Relaxed point defects in CdZn2Sn3N6 (C222)

Each is one defect in a periodic cell, named by the atoms that it adds and removes. Nearby atoms may have rearranged, and its site needn't be the most stable one. Unless it was free, the lattice is the bulk crystal's, which may come from another functional.

Cd in place of one N atom (Cd7N35Sn18Zn12, charge +1), loosely relaxed in r2SCAN+rVV10:
72
Lattice="0 0 9.6726 -7.2272 -7.2069 0 7.2272 -7.2069 0" pbc="T T T"
Cd -2.377 -7.238 0.024
Cd 2.412 -7.217 0.018
Zn -0.009 -4.766 0.021
Zn 2.432 -2.481 0.011
Zn -2.38 -2.426 0.019
Zn -2.398 -11.961 0.054
Zn -0.029 -9.638 0.059
Cd 0.992 -12.663 0.465
N -1.303 -10.719 1.232
N -3.686 -8.527 1.231
N -3.579 -3.573 1.248
N 1.194 -3.605 1.186
N 1.13 -8.514 1.281
N -1.133 -5.908 1.289
N 3.703 -5.924 1.279
N -1.338 -1.355 1.399
Sn -4.913 -7.223 2.232
Sn -0.004 -7.218 2.428
Sn 2.423 -4.759 2.417
Sn 2.36 -9.659 2.475
Sn -2.479 -9.592 2.469
Sn 4.79 -7.184 2.49
Sn -2.414 -4.808 2.474
Sn 0.011 -2.496 2.493
Sn -0.172 -11.831 2.635
N -3.804 -5.946 3.501
N 1.169 -5.946 3.548
N -5.932 -8.489 3.556
N -1.142 -8.481 3.601
N 3.67 -8.517 3.592
N 5.847 -5.906 3.723
N -1.21 -3.65 3.719
N 3.585 -3.598 3.7
N 1.178 -10.736 3.807
Zn 2.401 -11.985 4.826
Cd -7.201 -7.209 4.831
Cd -2.484 -7.2 4.804
Zn 0.061 -4.828 4.804
Zn -2.408 -2.424 4.825
Zn 2.417 -2.413 4.85
Zn -0.043 -9.571 4.913
Cd 2.411 -7.211 4.869
Zn 4.728 -4.741 4.919
N -1.232 -10.797 6.038
N -1.068 -5.979 6.031
N 1.24 -3.653 5.966
N -3.595 -3.616 5.983
N 1.294 -13.116 6.117
N -3.686 -8.499 6.126
N -1.271 -1.298 6.102
N 1.142 -8.506 6.161
N 3.685 -5.935 6.174
Sn -2.285 -4.76 7.12
Sn -0.002 -11.962 7.211
Sn 2.449 -9.65 7.227
Sn 0.029 -2.498 7.169
Sn -2.431 -9.651 7.298
Sn -4.805 -7.197 7.258
Sn 0.002 -7.22 7.293
Sn 4.846 -7.21 7.274
Sn 2.398 -4.777 7.294
N -3.526 -5.933 8.297
N 1.338 -1.384 8.336
N -1.109 -8.534 8.421
N 3.713 -8.518 8.425
N 1.109 -5.914 8.441
N -1.188 -13.137 8.488
N -1.189 -3.598 8.481
N 3.625 -3.644 8.521
N 1.243 -10.865 8.554
Zn -4.171 -4.448 9.336
Cd -0.185 -0.482 9.543

Cd in place of one N atom (Cd7N35Sn18Zn12, charge +3), loosely relaxed in r2SCAN+rVV10:
72
Lattice="0 0 9.6726 -7.2272 -7.2069 0 7.2272 -7.2069 0" pbc="T T T"
Cd -2.423 -7.205 0.011
Cd 2.425 -7.23 0.029
Zn 0.042 -4.732 0.032
Zn -2.427 -2.43 0.027
Zn 2.411 -2.437 0
N -1.309 -10.744 1.027
N -5.926 -5.998 1.139
N 3.58 -10.823 1.182
N -1.119 -5.902 1.24
N 1.23 -3.582 1.189
N -3.694 -8.497 1.262
N 1.121 -8.532 1.292
N 3.694 -5.927 1.31
N -1.302 -1.323 1.317
Sn -0.258 -12.205 1.924
Sn -2.441 -9.652 2.412
Sn 2.335 -9.738 2.449
Sn 4.739 -7.292 2.449
Sn -4.839 -7.237 2.408
Sn 0.016 -7.175 2.391
Sn 2.404 -4.756 2.436
Sn -2.382 -4.743 2.387
Sn 0.005 -2.47 2.446
N -1.258 -13.11 3.515
N -1.14 -8.479 3.522
N -3.673 -5.929 3.515
N 3.622 -8.581 3.608
N 1.125 -5.911 3.576
N 1.285 -1.301 3.578
N -3.601 -10.811 3.672
N -1.215 -3.616 3.681
Cd 0.616 -11.411 4.381
Cd -2.382 -7.175 4.846
Cd 2.414 -7.184 4.843
Zn -0.002 -4.771 4.835
Zn 4.781 -4.775 4.823
Zn 2.414 -2.445 4.835
Cd -0.009 -0.056 4.833
Zn -2.394 -2.443 4.85
Zn -0.289 -9.15 5.11
Zn -4.311 -5.026 5.083
N -1.141 -10.82 5.991
N 1.207 -3.61 5.982
N 1.271 -13.042 6.069
N -3.674 -8.492 6.073
N -1.117 -5.89 6.137
N 3.716 -5.903 6.104
N -3.545 -3.58 6.091
N -1.282 -1.292 6.109
N 1.149 -8.428 6.184
Sn -4.805 -7.216 7.246
Sn 2.403 -4.757 7.227
Sn 0.005 -2.465 7.227
Sn 2.408 -9.651 7.293
Sn -2.429 -9.634 7.271
Sn 4.807 -7.22 7.255
Sn 0.01 -7.13 7.347
Sn -0.011 -11.974 7.378
Sn -2.343 -4.746 7.355
N -1.137 -8.484 8.393
N 3.692 -8.507 8.42
N -3.693 -5.915 8.388
N 1.308 -1.32 8.351
N 1.206 -10.798 8.545
N 1.175 -5.875 8.463
N 5.929 -5.939 8.454
N 3.593 -3.594 8.469
N -1.168 -3.565 8.56
Zn 0.001 -9.579 9.647
Zn -4.786 -4.773 9.646
Zn 4.681 -4.804 9.613
Cd -0.041 -0.177 9.61

Cd in place of one N atom (Cd7N35Sn18Zn12, charge +2, atomic moments summing to 0.7 μB), relaxed in r2SCAN+rVV10:
72
Lattice="0 0 9.6726 -7.2272 -7.2069 0 7.2272 -7.2069 0" pbc="T T T"
Cd 2.407 -7.254 0.014
Cd -2.428 -7.212 0.016
Zn 0.041 -4.731 0.035
Zn -2.427 -2.432 0.009
N -1.306 -10.801 1.04
N 3.577 -10.808 1.177
N -5.957 -5.988 1.152
N -1.119 -5.905 1.239
N 1.223 -3.581 1.192
N 1.123 -8.556 1.292
N -3.699 -8.506 1.263
N 3.66 -5.937 1.272
N -1.304 -1.333 1.286
Sn -0.2 -12.142 2.132
Sn -2.437 -9.681 2.39
Sn 4.735 -7.286 2.411
Sn -4.855 -7.231 2.388
Sn 0.02 -7.19 2.379
Sn 2.403 -4.766 2.427
Sn -2.388 -4.735 2.375
Sn -0.002 -2.456 2.439
Sn 2.37 -9.713 2.5
N -1.156 -8.48 3.505
N 5.869 -5.981 3.527
N -3.662 -5.943 3.5
N 3.665 -8.542 3.612
N 1.117 -5.917 3.57
N 1.279 -1.294 3.579
N -1.213 -3.619 3.674
N 3.616 -3.607 3.668
Cd 0.811 -11.224 4.403
Cd -2.39 -7.191 4.841
Cd 2.414 -7.191 4.834
Cd 7.208 -7.212 4.813
Zn -0.004 -4.774 4.834
Zn 4.793 -4.793 4.806
Zn -2.382 -2.431 4.842
Zn 2.411 -2.442 4.828
Zn -0.338 -9.124 5.118
Zn -4.262 -5.07 5.095
N -1.155 -10.809 5.982
N 1.204 -3.61 5.983
N 1.291 -13.044 6.061
N -3.678 -8.495 6.086
N -1.124 -5.901 6.136
N 3.699 -5.9 6.103
N -3.528 -3.587 6.088
N -1.266 -1.287 6.1
N 1.136 -8.427 6.178
Sn 4.802 -7.223 7.233
Sn 2.399 -4.759 7.232
Sn 0.009 -2.455 7.227
Sn -0.014 -11.976 7.346
Sn 2.403 -9.66 7.278
Sn -2.432 -9.647 7.283
Sn -4.809 -7.212 7.258
Sn 0.002 -7.139 7.357
Sn -2.339 -4.75 7.364
N -1.137 -8.498 8.408
N 3.688 -8.514 8.397
N -3.696 -5.909 8.403
N 5.923 -5.941 8.413
N 1.3 -1.311 8.363
N 1.202 -10.805 8.526
N 1.164 -5.876 8.462
N 3.592 -3.606 8.481
N -1.159 -3.566 8.553
Zn 4.714 -4.823 9.625
Cd -0.05 -0.125 9.621
Zn 2.415 -11.977 9.67
Zn -0.012 -9.628 9.67
Zn 2.406 -2.441 9.671

Cd in place of one Sn atom (Cd7N36Sn17Zn12, charge -2), relaxed in r2SCAN+rVV10:
72
Lattice="0 0 9.6726 -7.2272 -7.2069 0 7.2272 -7.2069 0" pbc="T T T"
Cd 0.005 -14.375 0.023
Zn -0.013 -9.657 0.007
Cd -2.419 -7.23 0.018
Zn -0.004 -4.768 0.02
Zn -2.408 -2.433 0.006
Zn 2.414 -2.426 0.017
N -1.285 -10.742 1.051
N -5.829 -5.975 1.168
N -3.607 -3.597 1.161
N 1.198 -3.599 1.179
N -3.684 -8.519 1.289
N 1.132 -8.506 1.263
N -1.134 -5.913 1.278
N 3.675 -5.915 1.254
N -1.286 -1.287 1.259
Cd 0 -11.971 2.415
Sn -2.385 -9.696 2.39
Sn 2.38 -9.694 2.442
Sn -4.818 -7.199 2.398
Sn -0.002 -7.223 2.417
Sn 4.815 -7.195 2.438
Sn -2.425 -4.756 2.421
Sn 2.419 -4.757 2.416
Sn -0.003 -2.422 2.416
N 3.685 -8.521 3.543
N -1.131 -8.512 3.567
N -3.677 -5.919 3.584
N 1.13 -5.916 3.56
N 1.286 -1.294 3.573
N 5.834 -5.977 3.669
N -1.201 -3.6 3.657
N 3.605 -3.6 3.674
N 1.288 -10.746 3.782
Cd 0.001 -14.376 4.811
Zn -2.424 -11.989 4.841
Zn 2.414 -11.963 4.838
Zn 0.012 -9.662 4.824
Cd -2.405 -7.223 4.834
Cd 2.426 -7.228 4.815
Zn 0.004 -4.767 4.816
Zn -2.415 -2.425 4.818
Zn 2.408 -2.434 4.83
N -1.214 -10.804 6.013
N -3.58 -3.601 6.02
N 1.19 -3.602 5.998
N 1.289 -13.117 6.123
N -3.696 -8.505 6.108
N 1.136 -8.486 6.117
N -1.112 -5.907 6.087
N 3.65 -5.916 6.128
N -1.278 -1.3 6.102
Sn 2.415 -9.659 7.243
Sn 4.817 -7.205 7.241
Sn -2.383 -4.757 7.249
Sn -0.003 -11.961 7.255
Sn -2.418 -9.659 7.262
Sn -4.82 -7.207 7.266
Sn 0.001 -7.201 7.252
Sn 2.382 -4.757 7.26
Sn -0.002 -2.438 7.254
N -1.292 -13.117 8.39
N -1.133 -8.487 8.384
N 3.697 -8.507 8.396
N -3.65 -5.919 8.38
N 1.112 -5.907 8.422
N 1.277 -1.302 8.405
N 1.215 -10.806 8.491
N -1.191 -3.604 8.511
N 3.58 -3.601 8.488
Zn -2.414 -11.963 9.672
Zn 2.427 -11.99 9.663
Cd 2.413 -7.222 9.671

Cd in place of one Sn atom (Cd7N36Sn17Zn12, charge -1, atomic moments summing to 0.8 μB), relaxed in r2SCAN+rVV10:
72
Lattice="0 0 9.6726 -7.2272 -7.2069 0 7.2272 -7.2069 0" pbc="T T T"
Cd 0.007 -14.378 0.02
Zn -0.003 -9.665 0.017
Cd -2.422 -7.217 0.012
Zn -0.003 -4.762 0.012
Zn -2.404 -2.436 0.002
Zn 2.408 -2.421 0.01
N -1.29 -10.756 1.072
N -5.835 -5.974 1.176
N -3.602 -3.6 1.161
N 1.2 -3.596 1.174
N -3.679 -8.521 1.28
N 1.13 -8.513 1.265
N -1.13 -5.911 1.27
N 3.678 -5.912 1.252
N -1.282 -1.29 1.258
Cd 0.014 -11.982 2.43
Sn -2.398 -9.68 2.413
Sn 2.391 -9.691 2.437
Sn -4.808 -7.198 2.398
Sn -0.002 -7.22 2.413
Sn 4.802 -7.211 2.421
Sn -2.415 -4.757 2.42
Sn 2.41 -4.758 2.415
Sn -0.001 -2.427 2.418
N -1.127 -8.51 3.569
N 3.685 -8.517 3.551
N -3.677 -5.915 3.584
N 1.131 -5.919 3.561
N 1.286 -1.285 3.571
N 5.819 -5.965 3.651
N -1.197 -3.601 3.661
N 3.602 -3.603 3.676
N 1.281 -10.743 3.772
Cd 0.007 -14.372 4.802
Zn 2.418 -11.964 4.832
Zn 0.011 -9.657 4.828
Cd -2.401 -7.218 4.835
Cd 2.413 -7.233 4.824
Zn 0.006 -4.771 4.821
Zn 4.791 -4.782 4.848
Zn -2.414 -2.428 4.819
Zn 2.407 -2.431 4.832
N -1.217 -10.809 6.01
N -3.585 -3.601 6.013
N 1.194 -3.6 5.997
N 1.284 -13.112 6.109
N -3.692 -8.502 6.105
N 1.13 -8.495 6.126
N -1.107 -5.917 6.097
N 3.649 -5.917 6.125
N -1.278 -1.28 6.084
Sn 2.415 -9.666 7.248
Sn 4.813 -7.203 7.246
Sn -2.382 -4.757 7.245
Sn -0.001 -2.429 7.243
Sn -0.003 -11.96 7.255
Sn -2.417 -9.659 7.258
Sn -4.817 -7.201 7.258
Sn 0.001 -7.211 7.267
Sn 2.38 -4.757 7.261
N -1.291 -13.116 8.392
N -1.134 -8.507 8.409
N 3.698 -8.51 8.397
N -3.654 -5.913 8.377
N 1.116 -5.91 8.424
N 1.279 -1.296 8.397
N 1.213 -10.813 8.502
N -1.189 -3.594 8.499
N 3.586 -3.599 8.496
Zn -2.419 -11.969 9.669
Cd 2.412 -7.226 9.671
Zn -4.796 -4.786 9.668

Zn in place of one N atom (Cd6N35Sn18Zn13, charge +1), loosely relaxed in r2SCAN+rVV10:
72
Lattice="0 0 9.6726 -7.2272 -7.2069 0 7.2272 -7.2069 0" pbc="T T T"
Zn -2.408 -11.967 0.007
Zn -0.021 -9.616 0.014
Cd -2.414 -7.228 0.017
Cd -7.06 -7.172 0.145
N -1.264 -10.748 1.155
N -3.595 -8.661 1.2
N 1.191 -3.612 1.169
N 3.55 -10.866 1.253
N 1.119 -8.481 1.271
N -1.111 -5.929 1.259
N 3.686 -5.905 1.263
N -1.278 -1.291 1.274
Zn -5.037 -5.054 1.965
Sn -4.972 -7.546 2.181
Sn -0.13 -11.883 2.432
Sn -0.002 -7.206 2.443
Sn 4.823 -7.18 2.416
Sn 2.413 -4.748 2.418
Sn -0.035 -2.497 2.429
Sn -2.405 -9.67 2.478
Sn 2.375 -9.53 2.501
Sn -2.321 -4.814 2.461
N -3.856 -5.936 3.387
N -1.307 -13.107 3.607
N -1.153 -8.468 3.602
N 3.733 -8.47 3.595
N 1.141 -5.907 3.567
N 1.259 -1.419 3.625
N 1.191 -10.723 3.746
N -1.217 -3.625 3.711
N 3.616 -3.632 3.704
Cd -7.197 -7.207 4.813
Cd -2.529 -7.188 4.781
Zn -2.418 -11.979 4.888
Zn 2.373 -11.958 4.874
Zn -0.037 -9.589 4.891
Cd 2.453 -7.146 4.856
Zn 0.031 -4.79 4.854
Zn 2.415 -2.482 4.882
Zn -2.385 -2.406 4.864
N -1.204 -10.805 6.029
N 3.615 -10.793 5.989
N -1.167 -5.935 6.039
N 1.207 -3.637 6.03
N 1.281 -13.115 6.123
N -3.698 -8.503 6.108
N 1.124 -8.433 6.082
N -1.247 -1.285 6.128
N 3.748 -5.933 6.172
Sn 2.419 -9.571 7.184
Sn -0.037 -7.191 7.244
Sn -2.369 -4.741 7.196
Sn 0.003 -11.955 7.263
Sn -2.418 -9.651 7.266
Sn -4.824 -7.216 7.258
Sn 4.895 -7.203 7.326
Sn 2.412 -4.795 7.265
Sn 0.025 -2.45 7.269
N -1.134 -8.496 8.397
N 3.698 -8.501 8.419
N -3.634 -5.915 8.365
N 1.099 -5.916 8.399
N 1.299 -1.301 8.426
N -1.17 -13.138 8.514
N 1.199 -10.721 8.456
N -1.211 -3.606 8.505
N 3.627 -3.645 8.48
Zn 2.616 -11.731 9.299
Zn 2.425 -2.515 9.631
Zn -2.374 -2.404 9.65
Cd 2.397 -7.192 9.661
Zn 0.003 -4.772 9.662

Zn in place of one N atom (Cd6N35Sn18Zn13, charge -1), relaxed in r2SCAN+rVV10:
72
Lattice="0 0 9.6726 -7.2272 -7.2069 0 7.2272 -7.2069 0" pbc="T T T"
Cd -2.406 -7.204 0.023
Zn 0.012 -4.758 0.025
Zn 2.372 -2.46 0.036
N -3.514 -3.608 1.039
N -1.243 -10.822 1.108
N 1.261 -13.092 1.244
N 1.165 -8.491 1.2
N 3.674 -5.901 1.228
N 1.191 -3.606 1.202
N -1.251 -1.283 1.22
N -3.712 -8.494 1.262
N -1.111 -5.927 1.274
Sn 2.538 -9.64 2.339
Sn 4.831 -7.191 2.35
Sn -0.071 -11.968 2.434
Sn -2.432 -9.678 2.374
Sn -4.862 -7.198 2.386
Sn 0.045 -7.231 2.384
Sn 2.408 -4.775 2.416
Sn -2.395 -4.741 2.374
Sn -0.011 -2.431 2.416
N -1.144 -8.507 3.524
N 3.787 -8.449 3.524
N -3.677 -5.924 3.531
N 1.132 -5.934 3.564
N 5.867 -5.942 3.553
N 1.274 -1.284 3.568
N -1.202 -3.615 3.653
N 3.603 -3.599 3.653
Zn 1.288 -10.744 4.129
Cd -0.02 -14.378 4.802
Cd 2.425 -7.264 4.791
Cd -2.399 -7.221 4.839
Zn 0.001 -4.783 4.813
Zn 4.777 -4.791 4.818
Zn -2.393 -2.419 4.797
Zn 2.411 -2.43 4.819
Zn -0.368 -9.422 5.078
Zn -4.474 -5.107 5.113
N -3.549 -3.609 6.024
N 1.209 -3.607 5.967
N -1.338 -10.814 6.071
N -3.692 -8.502 6.113
N 1.089 -8.486 6.098
N -5.931 -5.973 6.146
N -1.127 -5.915 6.103
N 3.65 -5.928 6.087
N -1.265 -1.297 6.079
Sn -0.002 -11.945 7.216
Sn 2.39 -9.672 7.218
Sn 4.817 -7.208 7.206
Sn 2.388 -4.767 7.233
Sn 0.019 -2.445 7.216
Sn -2.486 -9.655 7.349
Sn -4.812 -7.252 7.323
Sn -0.005 -7.182 7.296
Sn -2.355 -4.761 7.312
N 3.691 -8.515 8.34
N -1.284 -13.113 8.354
N -1.139 -8.504 8.418
N -3.68 -5.913 8.414
N 1.115 -5.878 8.418
N 1.273 -1.332 8.425
N 1.2 -10.815 8.48
N -1.144 -3.592 8.496
N 3.543 -3.629 8.54
Cd 0.002 -14.381 9.632
Cd 2.434 -7.2 9.61
Zn 4.799 -4.794 9.63
Zn -2.357 -2.401 9.603
Zn 2.41 -11.965 9.663
Zn 0.006 -9.655 9.672

Zn in place of one N atom (Cd6N35Sn18Zn13, charge +2, atomic moments summing to 0.7 μB), loosely relaxed in r2SCAN+rVV10:
72
Lattice="0 0 9.6726 -7.2272 -7.2069 0 7.2272 -7.2069 0" pbc="T T T"
Zn -0.023 -9.44 0.027
Cd -2.399 -7.222 0.031
Cd 2.418 -7.203 0.014
Zn 0.013 -4.795 0.023
Zn 4.703 -4.757 0.033
Zn -2.366 -2.451 0.03
Zn 2.443 -2.49 0.019
Zn 0.129 -12.017 0.127
Cd 0.158 -0.184 0.138
N -1.198 -10.79 1.183
N -3.614 -3.615 1.203
N 1.217 -3.634 1.182
N -3.651 -8.564 1.255
N 1.15 -8.486 1.305
N -1.116 -5.923 1.289
N 3.708 -5.932 1.298
N -1.26 -1.326 1.32
Sn -4.898 -7.272 2.298
Sn 2.399 -9.662 2.449
Sn 4.823 -7.229 2.45
Sn -2.418 -4.811 2.441
Sn 2.42 -4.773 2.441
Sn -2.413 -9.648 2.464
Sn 0.013 -7.193 2.457
Sn 0.006 -2.524 2.466
Sn -0.027 -11.971 2.622
N -3.769 -5.969 3.493
N -1.119 -8.496 3.583
N 3.701 -8.533 3.585
N 1.168 -5.931 3.608
N 1.311 -1.37 3.574
N 5.923 -5.962 3.674
N -1.228 -3.651 3.701
N 3.629 -3.63 3.689
N 1.224 -10.794 3.756
Cd -2.458 -7.213 4.806
Zn -4.761 -4.804 4.827
Zn 0.021 -4.796 4.846
Cd 0.031 -0.115 4.839
Zn 0 -9.575 4.859
Cd 2.465 -7.212 4.875
Zn 4.772 -4.791 4.874
Zn 2.433 -2.463 4.861
Zn -2.399 -2.447 4.861
N -1.226 -10.783 5.957
N -5.902 -5.963 6.05
N -3.606 -3.626 6.023
N 1.223 -3.634 6.012
N -3.677 -8.518 6.112
N 1.153 -8.509 6.137
N -1.13 -5.944 6.07
N 3.754 -5.948 6.192
N -1.265 -1.32 6.16
Sn 0.024 -11.97 7.045
Sn 2.458 -9.629 7.249
Sn 0.004 -7.2 7.247
Sn -2.353 -4.77 7.23
Sn -2.408 -9.663 7.264
Sn -4.8 -7.23 7.253
Sn 4.892 -7.222 7.342
Sn 2.412 -4.793 7.266
Sn 0.027 -2.491 7.273
N -1.136 -8.487 8.382
N -3.643 -5.934 8.378
N 1.128 -5.929 8.417
N 1.33 -1.337 8.404
N -1.117 -13.068 8.473
N 1.167 -10.844 8.486
N 3.721 -8.519 8.458
N -1.189 -3.629 8.528
N 3.622 -3.628 8.49
Zn -4.536 -4.623 9.501

Sn in place of one N atom (Cd6N35Sn19Zn12, charge +1), loosely relaxed in r2SCAN+rVV10:
72
Lattice="0 0 9.6726 -7.2272 -7.2069 0 7.2272 -7.2069 0" pbc="T T T"
Cd -2.409 -7.206 0.045
Zn 0.026 -4.735 0.04
Zn 2.375 -2.485 0.047
N -1.275 -10.804 1.033
N -3.531 -3.617 1.03
N 1.135 -8.433 1.135
N -5.946 -5.976 1.148
N 1.2 -3.609 1.227
N -1.273 -1.306 1.25
N -3.694 -8.511 1.276
N -1.126 -5.91 1.281
N 3.683 -5.9 1.255
Sn -0.11 -12.058 2.212
Sn 2.538 -9.552 2.195
Sn -2.414 -9.697 2.377
Sn -4.861 -7.22 2.379
Sn 0.043 -7.203 2.378
Sn 4.824 -7.202 2.379
Sn 2.415 -4.774 2.437
Sn -2.406 -4.726 2.382
Sn -0.012 -2.44 2.434
N -1.081 -8.551 3.532
N 3.747 -8.479 3.517
N -3.727 -5.886 3.537
N 5.905 -5.926 3.521
N 1.134 -5.936 3.574
N 1.275 -1.283 3.57
N -3.603 -10.806 3.661
N -1.215 -3.615 3.663
Sn 1.215 -10.788 4.096
Cd -0.01 -14.369 4.799
Zn -2.415 -11.985 4.81
Cd 2.425 -7.259 4.8
Cd -2.401 -7.214 4.814
Zn -0.007 -4.787 4.811
Zn -2.403 -2.429 4.805
Zn 2.42 -2.424 4.812
Zn -0.416 -9.273 5.243
Zn -4.422 -5.163 5.23
N 1.207 -3.604 5.939
N -1.316 -10.81 6.095
N -3.678 -8.501 6.102
N -1.138 -5.914 6.1
N 3.673 -5.919 6.068
N -3.524 -3.609 6.071
N -1.265 -1.292 6.063
N 1.112 -8.408 6.187
N -5.936 -6.007 6.19
Sn 4.818 -7.21 7.196
Sn 2.391 -4.757 7.195
Sn 0.017 -2.453 7.192
Sn -0.003 -11.966 7.256
Sn 2.402 -9.659 7.251
Sn -4.805 -7.284 7.346
Sn -0.02 -7.134 7.345
Sn -2.337 -4.76 7.341
Sn -2.494 -9.657 7.359
N -1.155 -8.488 8.412
N 3.701 -8.501 8.358
N -3.665 -5.929 8.407
N 5.935 -5.924 8.367
N 1.124 -5.833 8.418
N 1.285 -1.38 8.419
N 1.204 -10.815 8.488
N -1.128 -3.583 8.505
N 3.532 -3.635 8.522
Zn 2.419 -11.991 9.636
Zn -0.006 -9.632 9.636
Cd 2.459 -7.141 9.588
Zn 4.763 -4.809 9.607
Zn -2.348 -2.404 9.599
Cd -0.035 -0.062 9.594

Sn in place of one N atom (Cd6N35Sn19Zn12, charge +3), loosely relaxed in r2SCAN+rVV10:
72
Lattice="0 0 9.6726 -7.2272 -7.2069 0 7.2272 -7.2069 0" pbc="T T T"
Cd -2.421 -7.2 0.019
Zn 0.022 -4.747 0.029
Zn 2.4 -2.461 0.02
N -1.305 -10.727 0.976
N -5.871 -6.038 1.059
N -3.547 -3.609 1.089
N 1.128 -8.407 1.194
N 1.217 -3.607 1.195
N -3.684 -8.513 1.262
N -1.138 -5.902 1.26
N -1.285 -1.306 1.338
N 3.717 -5.898 1.36
Sn 0.113 -11.869 1.888
Sn 2.332 -9.727 2.255
Sn -2.422 -9.679 2.39
Sn -4.838 -7.239 2.38
Sn 0.017 -7.169 2.387
Sn -2.398 -4.729 2.386
Sn -0.003 -2.487 2.441
Sn 4.828 -7.214 2.463
Sn 2.387 -4.763 2.458
N -1.068 -12.926 3.497
N 3.631 -8.582 3.51
N -1.119 -8.514 3.523
N -3.718 -5.906 3.52
N 1.12 -5.924 3.596
N 1.297 -1.315 3.551
N -3.607 -10.803 3.665
N -1.222 -3.62 3.684
Sn 0.331 -11.66 4.696
Cd 2.416 -7.255 4.801
Cd -2.399 -7.187 4.821
Zn -0.006 -4.774 4.826
Zn 4.68 -4.77 4.847
Zn -2.445 -2.449 4.805
Zn 2.416 -2.44 4.825
Cd -0.025 -0.178 4.827
Zn -0.253 -9.169 5.105
Zn -4.375 -4.997 5.075
N 1.207 -3.605 5.958
N -1.198 -10.866 6.117
N -3.68 -8.499 6.069
N -1.125 -5.897 6.1
N 3.679 -5.939 6.088
N -3.576 -3.579 6.083
N -1.322 -1.327 6.102
N 1.183 -13.115 6.193
N 1.148 -8.438 6.199
Sn 4.792 -7.231 7.245
Sn 2.39 -4.755 7.212
Sn 0.005 -2.479 7.216
Sn 2.397 -9.658 7.312
Sn -2.472 -9.628 7.312
Sn -4.811 -7.26 7.279
Sn 0.004 -7.118 7.323
Sn -2.342 -4.747 7.314
Sn -0.04 -11.994 7.574
N -3.664 -5.937 8.344
N -1.158 -8.457 8.362
N 3.689 -8.505 8.417
N 1.156 -5.857 8.437
N 1.297 -1.36 8.373
N 5.865 -5.989 8.512
N -1.161 -3.58 8.53
N 3.568 -3.618 8.489
N 1.225 -10.784 8.618
Zn -0.022 -9.49 9.632
Zn -4.686 -4.802 9.626
Cd -0.034 -0.176 9.639
Cd 2.477 -7.143 9.672
Zn 4.685 -4.797 9.665
Zn -2.373 -2.403 9.665

Sn in place of one N atom (Cd6N35Sn19Zn12, charge +5), loosely relaxed in r2SCAN+rVV10:
72
Lattice="0 0 9.6726 -7.2272 -7.2069 0 7.2272 -7.2069 0" pbc="T T T"
Sn 2.24 -12.095 0.025
Zn -0.116 -9.631 0.016
Cd -2.435 -7.302 0.006
Cd 2.306 -7.251 0.009
Zn -0.068 -5.008 0.02
Zn 4.736 -4.819 -0.001
Zn 2.502 -2.53 0.002
Zn -0.07 -2.424 0.015
Cd 0.09 -14.138 0.218
N -1.308 -10.824 1.149
N 3.488 -10.886 1.193
N 3.612 -5.952 1.244
N 1.059 -3.604 1.233
N -3.759 -8.56 1.269
N 1.03 -8.55 1.276
N -1.23 -5.979 1.298
N -1.206 -1.336 1.316
Sn 4.719 -7.255 2.382
Sn 2.335 -4.825 2.418
Sn -0.218 -11.881 2.526
Sn -2.493 -9.689 2.458
Sn 2.282 -9.65 2.465
Sn -4.882 -7.362 2.473
Sn -0.081 -7.265 2.451
Sn -2.478 -4.848 2.466
Sn -0.084 -2.538 2.708
N 3.641 -8.567 3.536
N -3.848 -5.966 3.538
N -1.228 -8.538 3.599
N 1.066 -5.97 3.567
N 5.85 -5.977 3.554
N 1.13 -10.878 3.688
N 3.54 -3.668 3.659
N 1.223 -1.332 3.704
N -1.353 -3.715 3.779
Cd 2.385 -7.232 4.841
Zn 2.317 -12.044 4.873
Zn -0.107 -9.658 4.862
Zn 4.669 -9.688 4.862
Cd -2.526 -7.254 4.852
Cd 7.134 -7.169 4.873
Zn -0.066 -4.915 4.854
Zn 4.705 -4.824 4.866
Zn 2.418 -2.526 4.87
N 1.168 -3.706 5.937
N -1.292 -10.857 5.988
N 3.517 -10.874 6.03
N 5.824 -8.519 6.049
N -3.783 -8.55 6.142
N 1.059 -8.543 6.072
N -1.24 -5.971 6.122
N 3.658 -5.977 6.149
N 1.21 -13.152 6.161
Sn -0.071 -2.498 7.015
Sn -0.119 -12.001 7.231
Sn 2.341 -9.652 7.215
Sn -0.079 -7.27 7.237
Sn -2.465 -4.784 7.244
Sn -2.484 -9.709 7.255
Sn -4.933 -7.293 7.26
Sn 4.78 -7.252 7.313
Sn 2.339 -4.835 7.258
N -1.199 -8.563 8.383
N 3.595 -8.535 8.414
N -3.761 -5.969 8.425
N 1.048 -5.979 8.383
N 1.116 -1.369 8.437
N 1.114 -10.822 8.504
N 5.941 -5.97 8.482
N 3.557 -3.683 8.486
N -1.231 -3.601 8.488
Zn 4.595 -9.688 9.64
